Relaxed structures from a DFT study of these cases:
- Mg on In's site with added H near the interface of amorphous Al2O3 on bixbyite In2O3(001)
- Mg on In's site near the interface of amorphous Al2O3 on bixbyite In2O3(001)

They can include metastable forms and reference structures, such as a clean host or a free molecule. Learned potentials proposed many of the starting structures, and made any amorphous part.

A periodic cell (Al44HIn47MgO138), relaxed in r2SCAN:
231
Lattice="10.1571 0 0 0 10.1571 0 0 0 26.5713" pbc="T T T"
O 6.478 4.028 0.128
O 1.955 4.528 0.256
O 3.872 9.479 0.343
In 2.67 7.774 0.944
In 7.869 2.697 1.115
In 0.08 4.967 1.074
In 7.597 7.759 1.136
In 0.207 9.836 1.062
In 5.284 0.578 1.245
In 2.7 2.797 1.224
In 5.342 5.438 1.253
O 9.309 1.244 2.092
O 1.187 6.445 2.14
O 6.305 9.101 2.131
O 4.192 4.041 2.225
O 4.001 6.799 2.329
O 1.713 9.173 2.41
O 3.653 1.344 2.54
O 8.733 4.141 2.48
O 6.789 6.344 2.526
O 9.068 8.658 2.472
O 6.498 1.742 2.623
O 1.362 3.641 2.669
In 7.821 0.124 3.324
In 2.647 5.252 3.31
In 9.971 2.682 3.677
In 0.475 7.768 3.659
In 5.516 7.765 3.667
In 4.906 2.682 3.759
In 2.657 0.16 3.989
In 7.787 5.23 4.063
O 1.344 1.714 4.826
O 6.434 3.684 4.818
O 9.102 6.815 4.837
O 3.999 8.726 4.753
O 8.739 1.277 4.865
O 3.645 4.142 4.901
O 1.725 6.363 4.879
O 6.787 9.191 4.857
O 6.317 6.441 5.246
O 1.248 9.119 5.214
O 4.091 1.337 5.275
O 9.201 4.041 5.263
In 0.156 0.517 6.225
In 2.677 2.709 6.23
In 7.768 2.693 6.22
In 5.202 4.899 6.237
In 0.161 5.588 6.234
In 2.677 7.777 6.218
In 7.742 7.779 6.227
In 5.22 9.967 6.208
O 6.332 1.359 7.176
O 1.265 4.057 7.203
O 4.095 6.437 7.208
O 9.172 9.137 7.16
O 6.786 4.116 7.537
O 3.643 9.206 7.545
O 1.709 1.29 7.585
O 9.112 1.746 7.648
O 8.744 6.373 7.637
O 1.342 6.827 7.646
O 6.41 8.754 7.633
O 4.019 3.662 7.671
In 7.749 0.185 8.409
In 2.673 5.233 8.469
In 9.973 7.844 8.722
In 0.488 2.737 8.785
In 5.558 2.694 8.774
In 4.88 7.788 8.758
In 2.677 0.171 9.106
In 7.758 5.187 9.077
O 6.497 6.806 9.822
O 6.795 1.297 9.947
O 4.007 1.729 9.922
O 9.117 3.739 9.886
O 1.334 8.763 9.893
O 8.72 9.212 9.926
O 1.701 4.126 9.994
O 3.674 6.389 9.965
O 6.349 4.061 10.294
O 4.1 9.149 10.315
O 1.237 1.36 10.35
O 9.399 6.539 10.477
H 10.097 6.785 11.136
In 5.182 0.556 11.335
In 2.666 2.692 11.336
In 7.796 2.745 11.296
Mg 0.177 4.681 11.341
In 5.253 5.602 11.292
In 2.689 7.818 11.306
In 7.684 7.847 11.29
In 0.119 10.007 11.322
O 4.137 4.033 12.157
O 6.261 9.154 12.243
O 1.162 6.42 12.259
O 9.167 1.368 12.376
O 6.417 1.833 12.635
O 8.779 4.13 12.628
O 6.793 6.387 12.592
O 9.094 8.761 12.639
O 1.352 3.631 12.741
O 4.006 6.864 12.693
O 1.681 9.183 12.664
O 3.619 1.305 12.839
In 2.673 5.256 13.336
In 7.663 0.147 13.443
In 0.413 7.709 13.804
In 4.909 2.753 13.858
In 9.986 2.751 13.911
In 5.494 7.746 13.943
In 7.882 5.307 14.122
In 2.554 0.072 14.281
O 3.796 4.279 14.784
O 8.912 6.983 14.867
O 6.971 8.961 14.881
O 4.144 9.041 15.008
O 1.052 1.417 15.078
O 6.703 3.579 15.078
O 8.67 1.129 15.204
O 5.796 1.242 15.197
O 6.112 6.154 15.241
O 2.077 6.301 15.205
O 9.321 4.162 15.35
O 1.097 8.909 15.443
Al 7.244 2.013 15.782
Al 7.994 8.072 15.944
Al 4.772 0.142 16.088
Al 10.125 0.182 16.089
Al 6.028 4.752 16.249
O 3.339 1.176 16.258
Al 3.041 4.944 16.254
O 1.592 3.881 16.41
Al 1.659 7.331 16.643
Al 1.906 2.099 16.716
Al 0.046 4.787 16.72
O 9.127 9.067 16.922
O 4.621 4.101 17.099
O 0.108 6.519 17.2
O 7.456 4.882 17.39
O 7.056 7.606 17.355
O 0.622 1.087 17.527
O 7.296 2.068 17.551
O 2.854 6.147 17.599
O 5.57 9.901 17.583
O 1.46 8.518 18.016
O 9.76 3.947 18.317
Al 7.996 3.479 18.407
Al 7.586 6.325 18.4
Al 9.863 8.137 18.356
O 2.446 2.782 18.46
Al 4.167 3.208 18.541
Al 5.851 8.302 18.572
Al 6.511 0.818 18.709
O 4.139 8.001 18.972
Al 0.754 0.707 19.264
Al 1.091 3.59 19.348
Al 2.595 8.722 19.344
O 5.011 1.824 19.372
Al 3.364 6.233 19.368
O 6.205 6.601 19.4
O 8.897 6.955 19.448
O 4.283 4.576 19.638
O 6.815 9.411 19.597
O 9.739 9.537 19.608
O 6.931 3.916 19.718
O 2.457 0.274 19.758
O 7.719 1.451 20.034
O 0.301 2.193 20.163
O 1.881 4.874 20.256
O 2.102 7.322 20.282
Al 5.939 5.319 20.591
Al 8.234 9.836 20.655
Al 3.932 1.023 20.763
Al 6.485 2.572 20.907
O 4.286 6.269 21.209
Al 8.564 6.786 21.25
Al 3.681 4.254 21.406
O 3.098 2.485 21.504
Al 9.259 2.272 21.551
Al 1.66 6.173 21.626
O 5.536 1.228 21.727
O 7.304 5.682 21.735
O 5.441 3.95 21.779
O 7.897 8.374 21.796
O 3.74 9.502 21.767
O 9.168 0.542 22.013
O 10.051 6.122 21.995
O 7.755 2.952 22.1
Al 3.991 7.726 22.188
O 0.147 3.393 22.495
O 2.496 4.684 22.696
Al 1.828 2.865 22.808
O 1.493 0.98 22.941
O 2.396 7.361 22.851
Al 6.936 4.243 23.077
Al 2.937 0.004 23.195
Al 6.945 8.299 23.338
Al 0.005 0.087 23.395
Al 9.956 4.959 23.395
Al 5.735 1.194 23.471
O 5.22 7.745 23.486
O 0.11 8.582 23.951
O 6.903 10.027 23.977
O 4.113 0.928 24.119
O 6.166 2.737 24.162
O 8.433 4.676 24.165
O 6.123 5.396 24.168
O 7.95 7.382 24.436
Al 1.757 7.713 24.529
O 1.657 3.158 24.593
O 0.851 5.886 24.556
O 2.498 9.359 24.651
O 9.492 1.063 24.779
Al 4.832 6.368 24.885
Al 2.328 4.878 25.137
O 4.111 4.594 25.306
Al 7.492 5.801 25.256
Al 7.927 0.358 25.372
O 3.135 6.82 25.439
Al 9.452 7.777 25.39
Al 0.469 2.26 25.568
Al 5.271 3.279 25.572
Al 3.232 0.48 25.744
O 6.022 6.741 26.288
O 0.879 8.082 26.323
O 8.613 9.153 26.307
O 4.223 2.015 26.429
O 1.595 1.179 26.523
O 6.945 1.176 26.518
O 8.791 6.345 26.541
O 9.589 3.229 26.558

A periodic cell (Al44HIn47MgO138), relaxed in r2SCAN:
231
Lattice="10.1571 0 0 0 10.1571 0 0 0 26.5713" pbc="T T T"
O 6.487 4.036 0.126
O 1.963 4.523 0.264
O 3.884 9.484 0.344
In 2.682 7.779 0.949
In 7.88 2.702 1.118
In 0.089 4.968 1.085
In 7.608 7.765 1.142
In 0.218 9.841 1.065
In 5.295 0.582 1.249
In 2.711 2.796 1.236
In 5.356 5.444 1.262
O 9.32 1.249 2.092
O 1.205 6.447 2.141
O 6.316 9.105 2.136
O 4.206 4.043 2.23
O 4.014 6.803 2.334
O 1.726 9.178 2.411
O 3.668 1.347 2.547
O 8.744 4.143 2.483
O 6.803 6.347 2.53
O 9.082 8.664 2.47
O 6.51 1.749 2.625
O 1.374 3.644 2.68
In 7.833 0.128 3.328
In 2.664 5.253 3.32
In 9.984 2.679 3.687
In 0.489 7.769 3.657
In 5.532 7.766 3.678
In 4.925 2.687 3.768
In 2.673 0.159 3.995
In 7.8 5.23 4.069
O 1.358 1.707 4.832
O 6.452 3.683 4.835
O 9.117 6.815 4.821
O 4.013 8.727 4.762
O 8.752 1.275 4.87
O 3.669 4.147 4.909
O 1.739 6.364 4.883
O 6.805 9.191 4.861
O 6.332 6.442 5.25
O 1.262 9.114 5.213
O 4.109 1.339 5.279
O 9.217 4.038 5.263
In 0.164 0.496 6.23
In 2.695 2.712 6.229
In 7.789 2.7 6.241
In 0.171 5.59 6.234
In 2.684 7.777 6.226
In 7.77 7.778 6.231
In 5.241 9.97 6.213
In 5.233 4.9 6.259
O 6.351 1.361 7.187
O 1.277 4.051 7.198
O 4.106 6.436 7.212
O 9.202 9.113 7.192
O 3.658 9.206 7.547
O 1.728 1.287 7.582
O 9.13 1.723 7.641
O 6.82 4.129 7.573
O 8.751 6.355 7.597
O 6.427 8.753 7.631
O 4.035 3.664 7.68
O 1.353 6.821 7.658
In 7.772 0.167 8.416
In 2.677 5.233 8.466
In 4.894 7.785 8.748
In 0.505 2.715 8.769
In 5.586 2.705 8.78
In 9.966 7.771 8.789
In 2.692 0.178 9.099
In 7.823 5.22 9.134
O 6.462 6.809 9.835
O 4.023 1.738 9.929
O 9.116 3.646 9.877
O 1.348 8.767 9.899
O 6.802 1.279 9.951
O 1.695 4.125 9.988
O 3.658 6.398 9.974
O 8.733 9.204 9.951
O 6.37 4.061 10.314
O 4.122 9.163 10.304
O 1.255 1.354 10.361
O 9.324 6.439 10.447
In 5.204 0.546 11.33
In 2.667 2.699 11.325
In 7.791 2.716 11.296
Mg 0.099 4.644 11.263
In 5.247 5.598 11.272
In 7.739 7.781 11.293
In 2.725 7.872 11.289
In 0.124 10 11.32
H 0.294 6.677 11.479
O 4.137 4.034 12.163
O 1.04 6.504 12.175
O 6.272 9.124 12.236
O 9.181 1.362 12.388
O 6.419 1.811 12.647
O 8.76 4.119 12.626
O 6.755 6.376 12.609
O 1.338 3.696 12.723
O 3.939 6.852 12.705
O 9.099 8.765 12.662
O 1.685 9.169 12.685
O 3.608 1.315 12.84
In 2.683 5.233 13.34
In 7.667 0.127 13.439
In 4.912 2.744 13.858
In 9.982 2.764 13.902
In 0.393 7.75 13.855
In 5.486 7.744 13.931
In 7.864 5.301 14.12
In 2.553 0.088 14.287
O 3.793 4.271 14.794
O 8.888 6.984 14.873
O 6.951 8.967 14.892
O 4.136 9.036 15.004
O 1.041 1.434 15.076
O 6.694 3.578 15.082
O 8.659 1.125 15.209
O 5.779 1.247 15.21
O 6.09 6.156 15.249
O 2.018 6.314 15.15
O 9.313 4.167 15.344
O 1.098 8.933 15.467
Al 7.234 2.008 15.784
Al 7.974 8.077 15.952
Al 4.765 0.132 16.091
Al 10.107 0.198 16.096
O 3.324 1.163 16.257
Al 6.022 4.753 16.255
Al 3.041 4.927 16.261
O 1.584 3.886 16.407
Al 1.652 7.336 16.635
Al 1.898 2.099 16.716
Al 0.035 4.791 16.715
O 9.119 9.068 16.923
O 4.614 4.099 17.105
O 0.104 6.522 17.193
O 7.451 4.884 17.392
O 7.047 7.605 17.363
O 0.614 1.093 17.531
O 7.288 2.067 17.552
O 2.85 6.158 17.567
O 5.561 9.897 17.588
O 1.456 8.515 18.02
O 9.752 3.946 18.31
Al 7.99 3.477 18.408
Al 7.584 6.325 18.405
Al 9.859 8.141 18.358
O 2.441 2.785 18.453
Al 4.163 3.205 18.548
Al 5.845 8.298 18.58
Al 6.505 0.817 18.713
O 4.13 7.989 18.966
Al 0.752 0.711 19.268
Al 1.084 3.595 19.341
Al 2.594 8.725 19.345
O 5.006 1.822 19.373
Al 3.337 6.225 19.363
O 6.207 6.605 19.409
O 8.899 6.957 19.449
O 4.276 4.579 19.638
O 6.809 9.412 19.602
O 9.735 9.542 19.607
O 6.926 3.918 19.718
O 2.456 0.277 19.758
O 7.715 1.452 20.033
O 0.3 2.2 20.163
O 1.87 4.898 20.222
O 2.099 7.331 20.287
Al 5.94 5.326 20.597
Al 8.232 9.84 20.658
Al 3.933 1.024 20.768
Al 6.489 2.575 20.911
O 4.285 6.267 21.214
Al 8.567 6.789 21.254
Al 3.692 4.258 21.41
O 3.101 2.491 21.5
Al 9.264 2.276 21.557
Al 1.661 6.176 21.628
O 5.538 1.233 21.73
O 7.309 5.683 21.737
O 5.446 3.953 21.781
O 7.9 8.378 21.798
O 3.743 9.505 21.767
O 9.173 0.546 22.014
O 10.053 6.125 21.999
O 7.759 2.956 22.101
Al 3.994 7.727 22.191
O 0.15 3.397 22.497
O 2.487 4.69 22.671
Al 1.831 2.869 22.806
O 1.499 0.984 22.939
O 2.4 7.365 22.855
Al 6.944 4.247 23.082
Al 2.942 0.006 23.199
Al 6.949 8.302 23.343
Al 0.01 0.09 23.396
Al 9.964 4.962 23.4
Al 5.74 1.198 23.475
O 5.224 7.749 23.487
O 0.116 8.586 23.953
O 6.91 10.032 23.979
O 4.118 0.933 24.119
O 6.172 2.742 24.162
O 8.439 4.68 24.168
O 6.131 5.402 24.169
O 7.956 7.385 24.439
Al 1.763 7.718 24.536
O 1.664 3.166 24.59
O 0.861 5.886 24.56
O 2.505 9.363 24.655
O 9.501 1.07 24.779
Al 4.838 6.37 24.889
Al 2.333 4.883 25.152
O 4.114 4.596 25.295
Al 7.498 5.804 25.263
Al 7.935 0.365 25.375
O 3.142 6.823 25.445
Al 9.457 7.784 25.395
Al 0.479 2.266 25.571
Al 5.277 3.284 25.574
Al 3.241 0.486 25.747
O 6.028 6.744 26.29
O 0.887 8.085 26.325
O 8.62 9.16 26.308
O 4.231 2.021 26.431
O 1.605 1.185 26.524
O 6.952 1.184 26.518
O 8.8 6.35 26.544
O 9.598 3.237 26.558

A periodic cell (Al44HIn47MgO138), relaxed in r2SCAN:
231
Lattice="10.1571 0 0 0 10.1571 0 0 0 26.5713" pbc="T T T"
O 6.49 4.037 0.119
O 1.961 4.518 0.265
O 3.88 9.479 0.344
In 2.676 7.776 0.949
In 7.876 2.7 1.116
In 0.086 4.964 1.084
In 7.603 7.761 1.141
In 0.212 9.839 1.064
In 5.29 0.58 1.25
In 2.706 2.793 1.237
In 5.348 5.44 1.257
O 9.314 1.249 2.091
O 1.199 6.446 2.135
O 6.31 9.103 2.132
O 4.201 4.04 2.227
O 4.007 6.8 2.331
O 1.72 9.177 2.408
O 3.66 1.344 2.545
O 8.736 4.142 2.478
O 6.793 6.346 2.522
O 9.075 8.668 2.463
O 6.503 1.749 2.623
O 1.365 3.643 2.678
In 7.826 0.129 3.327
In 2.655 5.253 3.317
In 9.973 2.681 3.687
In 0.481 7.77 3.65
In 5.517 7.769 3.671
In 4.915 2.686 3.768
In 2.659 0.162 3.994
In 7.788 5.232 4.061
O 1.345 1.709 4.832
O 6.44 3.687 4.832
O 9.102 6.82 4.795
O 3.998 8.73 4.758
O 8.74 1.276 4.871
O 3.655 4.147 4.904
O 1.728 6.368 4.877
O 6.788 9.197 4.854
O 6.315 6.445 5.235
O 1.245 9.12 5.21
O 4.092 1.341 5.277
O 9.202 4.04 5.256
In 0.153 0.504 6.236
In 2.678 2.713 6.228
In 7.774 2.707 6.238
In 5.217 4.909 6.249
In 0.155 5.598 6.221
In 2.665 7.785 6.224
In 7.754 7.784 6.213
In 5.222 9.972 6.21
O 6.33 1.371 7.178
O 1.261 4.057 7.189
O 4.091 6.447 7.2
O 9.183 9.119 7.186
O 8.726 6.361 7.545
O 3.636 9.216 7.547
O 1.71 1.298 7.59
O 9.111 1.738 7.645
O 6.795 4.133 7.573
O 1.33 6.828 7.65
O 6.405 8.753 7.624
O 4.021 3.67 7.669
In 7.751 0.169 8.389
In 2.667 5.243 8.442
In 0.489 2.74 8.777
In 5.557 2.714 8.778
In 4.856 7.802 8.757
In 9.937 7.77 8.787
In 2.665 0.173 9.11
In 7.798 5.247 9.107
O 6.407 6.833 9.848
O 6.766 1.265 9.929
O 3.998 1.746 9.934
O 9.128 3.68 9.893
O 1.315 8.77 9.89
O 8.719 9.253 9.949
O 1.698 4.154 9.978
O 3.63 6.393 9.959
O 6.374 4.07 10.325
O 4.069 9.154 10.327
O 1.232 1.368 10.359
O 9.186 6.435 10.351
In 7.809 2.667 11.206
Mg 0.203 4.929 11.218
In 5.166 0.539 11.328
In 2.63 2.717 11.326
In 5.222 5.616 11.27
In 2.65 7.802 11.295
In 7.733 7.815 11.265
In 0.116 10.018 11.311
H 8.062 5.063 11.996
O 4.108 4.04 12.155
O 6.274 9.143 12.241
O 1.211 6.423 12.299
O 9.18 1.459 12.419
O 8.63 4.413 12.458
O 6.433 1.841 12.615
O 6.82 6.353 12.609
O 1.268 3.668 12.719
O 4.022 6.872 12.687
O 9.081 8.822 12.657
O 1.67 9.2 12.662
O 3.611 1.312 12.846
In 2.674 5.262 13.349
In 7.649 0.156 13.443
In 4.913 2.752 13.83
In 0.395 7.722 13.761
In 5.506 7.75 13.92
In 10.091 2.676 13.96
In 2.583 0.035 14.274
In 7.849 5.355 14.264
O 3.801 4.254 14.788
O 8.915 7.021 14.89
O 6.965 8.97 14.897
O 4.164 9.032 15.01
O 1.102 1.363 15.109
O 6.722 3.579 15.094
O 8.702 1.133 15.217
O 5.813 1.238 15.177
O 2.093 6.258 15.233
O 9.37 4.173 15.257
O 6.066 6.148 15.275
O 1.102 8.867 15.444
Al 7.255 1.999 15.783
Al 8 8.109 15.968
Al 0.003 0.148 16.111
Al 4.8 0.131 16.085
O 3.376 1.16 16.295
Al 6 4.731 16.271
Al 3.035 4.919 16.259
O 1.592 3.834 16.397
Al 1.651 7.301 16.644
Al 0.06 4.762 16.695
Al 1.94 2.065 16.752
O 9.139 9.071 16.951
O 4.609 4.071 17.112
O 0.099 6.486 17.194
O 7.466 4.864 17.376
O 7.074 7.595 17.362
O 0.643 1.061 17.546
O 7.294 2.053 17.549
O 2.841 6.109 17.617
O 5.599 9.881 17.576
O 1.459 8.487 18.022
O 9.76 3.915 18.285
Al 7.997 3.458 18.409
Al 7.603 6.307 18.398
Al 9.868 8.125 18.379
O 2.446 2.771 18.472
Al 4.167 3.185 18.56
Al 5.859 8.281 18.577
Al 6.515 0.799 18.716
O 4.143 7.982 18.963
Al 0.759 0.697 19.287
Al 1.086 3.586 19.344
Al 2.604 8.708 19.343
O 5.013 1.8 19.376
Al 3.345 6.205 19.379
O 6.214 6.578 19.389
O 8.907 6.939 19.456
O 6.816 9.393 19.608
O 9.745 9.525 19.625
O 6.932 3.905 19.713
O 4.282 4.555 19.652
O 2.462 0.259 19.764
O 7.719 1.438 20.029
O 0.3 2.192 20.168
O 1.866 4.882 20.236
O 2.112 7.321 20.297
Al 5.945 5.313 20.594
Al 8.235 9.828 20.666
Al 3.942 1.006 20.774
Al 6.498 2.561 20.912
O 4.298 6.259 21.21
Al 8.571 6.779 21.261
Al 3.703 4.238 21.42
O 3.11 2.474 21.508
Al 9.274 2.268 21.569
Al 1.664 6.162 21.635
O 5.548 1.22 21.732
O 7.312 5.672 21.733
O 5.457 3.939 21.783
O 7.903 8.367 21.803
O 3.748 9.495 21.772
O 9.174 0.537 22.019
O 10.056 6.114 22.005
O 7.767 2.949 22.099
Al 3.996 7.716 22.191
O 0.157 3.389 22.506
O 2.501 4.676 22.679
Al 1.839 2.858 22.814
O 1.499 0.973 22.938
O 2.405 7.351 22.859
Al 6.945 4.236 23.084
Al 2.942 10.153 23.201
Al 6.949 8.293 23.348
Al 0.012 0.079 23.401
Al 9.963 4.953 23.407
Al 5.74 1.188 23.479
O 5.225 7.741 23.488
O 0.115 8.574 23.951
O 6.911 10.023 23.981
O 4.117 0.925 24.12
O 6.173 2.733 24.162
O 8.437 4.669 24.17
O 6.129 5.394 24.165
O 7.956 7.373 24.439
Al 1.762 7.708 24.539
O 1.67 3.154 24.596
O 0.863 5.875 24.56
O 2.502 9.356 24.657
O 9.501 1.062 24.78
Al 4.837 6.363 24.888
Al 2.335 4.875 25.154
O 4.116 4.589 25.299
Al 7.493 5.792 25.268
Al 7.934 0.36 25.376
O 3.141 6.815 25.446
Al 9.454 7.775 25.396
Al 0.479 2.26 25.573
Al 5.278 3.277 25.575
Al 3.237 0.48 25.749
O 6.026 6.739 26.287
O 0.884 8.078 26.321
O 8.617 9.153 26.305
O 4.229 2.016 26.431
O 1.601 1.177 26.525
O 6.949 1.182 26.516
O 8.797 6.344 26.545
O 9.596 3.232 26.555

A periodic cell (Al44HIn47MgO138), relaxed in r2SCAN:
231
Lattice="10.1571 0 0 0 10.1571 0 0 0 26.5713" pbc="T T T"
O 6.48 4.025 0.128
O 1.955 4.524 0.247
O 3.874 9.477 0.341
In 2.673 7.77 0.936
In 7.87 2.695 1.112
In 0.081 4.964 1.065
In 7.593 7.757 1.127
In 0.206 9.833 1.051
In 5.284 0.578 1.241
In 2.7 2.798 1.219
In 5.337 5.436 1.247
O 9.309 1.242 2.086
O 1.194 6.436 2.134
O 6.302 9.099 2.125
O 4.191 4.041 2.233
O 3.999 6.796 2.328
O 1.712 9.17 2.399
O 3.652 1.347 2.537
O 8.737 4.137 2.476
O 6.786 6.341 2.514
O 9.066 8.66 2.456
O 6.493 1.745 2.622
O 1.365 3.635 2.671
In 7.817 0.121 3.313
In 2.647 5.247 3.315
In 0.47 7.76 3.636
In 9.968 2.677 3.675
In 5.514 7.764 3.661
In 4.902 2.681 3.76
In 2.649 0.164 3.974
In 7.79 5.23 4.05
O 3.994 8.735 4.742
O 1.334 1.71 4.838
O 6.435 3.685 4.818
O 9.098 6.813 4.793
O 6.783 9.192 4.849
O 8.727 1.274 4.856
O 3.641 4.141 4.921
O 1.719 6.351 4.885
O 6.318 6.44 5.227
O 1.235 9.116 5.186
O 4.081 1.338 5.273
O 9.206 4.03 5.264
In 0.128 0.481 6.208
In 2.674 2.697 6.236
In 7.75 2.694 6.223
In 5.234 4.902 6.239
In 0.136 5.592 6.226
In 2.66 7.805 6.196
In 7.749 7.779 6.213
In 5.22 9.97 6.202
O 6.308 1.37 7.184
O 4.112 6.47 7.166
O 9.176 9.109 7.181
O 1.241 4.042 7.285
O 8.726 6.357 7.548
O 3.631 9.217 7.538
O 1.687 1.281 7.58
O 9.074 1.706 7.616
O 6.803 4.13 7.569
O 1.328 6.841 7.624
O 6.397 8.752 7.618
O 4.016 3.675 7.673
In 2.694 5.292 8.323
In 7.727 0.158 8.409
In 0.415 2.66 8.744
In 5.571 2.723 8.802
In 4.858 7.806 8.764
In 9.934 7.77 8.796
In 2.677 0.18 9.106
In 7.813 5.244 9.125
O 6.397 6.826 9.834
O 6.796 1.304 9.943
O 3.995 1.749 9.947
O 9.206 3.697 9.902
O 1.321 8.793 9.883
O 8.715 9.233 9.937
O 3.598 6.365 9.954
O 1.804 4.382 10.143
O 1.234 1.426 10.332
O 6.396 4.074 10.315
O 9.189 6.435 10.349
O 4.078 9.155 10.316
H 2.416 4.997 10.59
In 5.209 0.539 11.327
In 7.829 2.745 11.298
In 5.259 5.612 11.291
In 2.653 7.829 11.316
In 7.739 7.78 11.283
In 0.105 10.013 11.307
In 2.652 2.614 11.439
Mg 0.048 4.933 11.367
O 4.111 4.04 12.135
O 6.286 9.136 12.224
O 1.209 6.419 12.312
O 9.18 1.373 12.377
O 6.428 1.832 12.63
O 8.77 4.147 12.64
O 6.789 6.375 12.613
O 9.091 8.775 12.645
O 1.35 3.643 12.745
O 4.016 6.872 12.672
O 1.672 9.224 12.652
O 3.642 1.284 12.868
In 7.669 0.135 13.434
In 2.683 5.265 13.373
In 0.395 7.721 13.778
In 4.934 2.751 13.861
In 9.994 2.761 13.906
In 5.506 7.742 13.929
In 7.878 5.307 14.143
In 2.554 0.054 14.303
O 3.814 4.259 14.792
O 8.916 6.984 14.873
O 6.97 8.961 14.885
O 4.155 9.031 15.009
O 1.058 1.416 15.08
O 6.714 3.573 15.088
O 8.676 1.121 15.201
O 5.803 1.241 15.203
O 2.128 6.289 15.24
O 6.106 6.151 15.256
O 9.332 4.158 15.358
O 1.097 8.896 15.434
Al 7.256 2.003 15.786
Al 7.997 8.074 15.947
Al 4.783 0.133 16.087
Al 10.128 0.18 16.086
O 3.343 1.159 16.268
Al 6.035 4.746 16.258
Al 3.061 4.937 16.27
O 1.607 3.875 16.418
Al 1.913 2.091 16.719
Al 0.061 4.779 16.727
Al 1.675 7.318 16.652
O 9.135 9.064 16.924
O 4.632 4.092 17.108
O 0.121 6.512 17.204
O 7.465 4.876 17.395
O 7.064 7.604 17.36
O 0.627 1.081 17.528
O 7.309 2.061 17.555
O 2.869 6.134 17.627
O 5.582 9.896 17.584
O 1.468 8.514 18.015
O 9.771 3.943 18.326
Al 8.007 3.474 18.412
Al 7.59 6.32 18.401
Al 9.87 8.13 18.354
O 2.453 2.774 18.469
Al 4.173 3.201 18.549
Al 5.86 8.3 18.573
Al 6.521 0.813 18.711
O 4.149 8.007 18.982
Al 0.759 0.701 19.264
Al 2.597 8.716 19.348
O 5.019 1.817 19.377
Al 1.1 3.581 19.359
Al 3.396 6.239 19.378
O 6.204 6.591 19.398
O 8.901 6.949 19.449
O 4.291 4.569 19.646
O 6.823 9.405 19.6
O 9.746 9.528 19.61
O 6.937 3.907 19.721
O 2.461 0.268 19.762
O 7.726 1.444 20.039
O 0.305 2.183 20.168
O 1.891 4.848 20.291
O 2.109 7.31 20.281
Al 5.944 5.308 20.592
Al 8.242 9.829 20.656
Al 3.935 1.015 20.765
Al 6.488 2.563 20.909
O 4.293 6.267 21.209
Al 8.567 6.78 21.25
Al 3.677 4.246 21.409
O 3.102 2.475 21.51
Al 9.261 2.264 21.552
Al 1.663 6.166 21.629
O 5.539 1.22 21.729
O 7.308 5.675 21.735
O 5.443 3.943 21.782
O 7.901 8.367 21.796
O 3.743 9.496 21.77
O 9.171 0.535 22.016
O 10.054 6.115 21.996
O 7.757 2.945 22.103
Al 3.994 7.722 22.189
O 0.151 3.387 22.498
O 2.512 4.676 22.723
Al 1.831 2.855 22.812
O 1.494 0.973 22.941
O 2.399 7.355 22.851
Al 6.936 4.235 23.077
Al 2.938 -0.001 23.196
Al 6.947 8.292 23.337
Al 0.007 0.079 23.395
Al 9.955 4.953 23.394
Al 5.735 1.188 23.473
O 5.223 7.739 23.487
O 0.112 8.573 23.948
O 6.904 10.02 23.976
O 4.114 0.922 24.12
O 6.168 2.73 24.163
O 8.433 4.668 24.165
O 6.123 5.388 24.167
O 7.951 7.373 24.433
Al 1.757 7.708 24.529
O 1.661 3.144 24.596
O 0.85 5.879 24.555
O 2.497 9.355 24.652
O 9.494 1.056 24.779
Al 4.833 6.365 24.883
Al 2.331 4.867 25.123
O 4.114 4.592 25.316
Al 7.492 5.793 25.255
Al 7.927 0.353 25.37
O 3.138 6.818 25.436
Al 9.453 7.769 25.386
Al 0.469 2.252 25.568
Al 5.274 3.275 25.572
Al 3.231 0.477 25.743
O 6.023 6.739 26.284
O 0.879 8.075 26.32
O 8.612 9.146 26.299
O 4.224 2.013 26.429
O 1.595 1.173 26.524
O 6.947 1.171 26.518
O 8.792 6.338 26.538
O 9.59 3.225 26.554
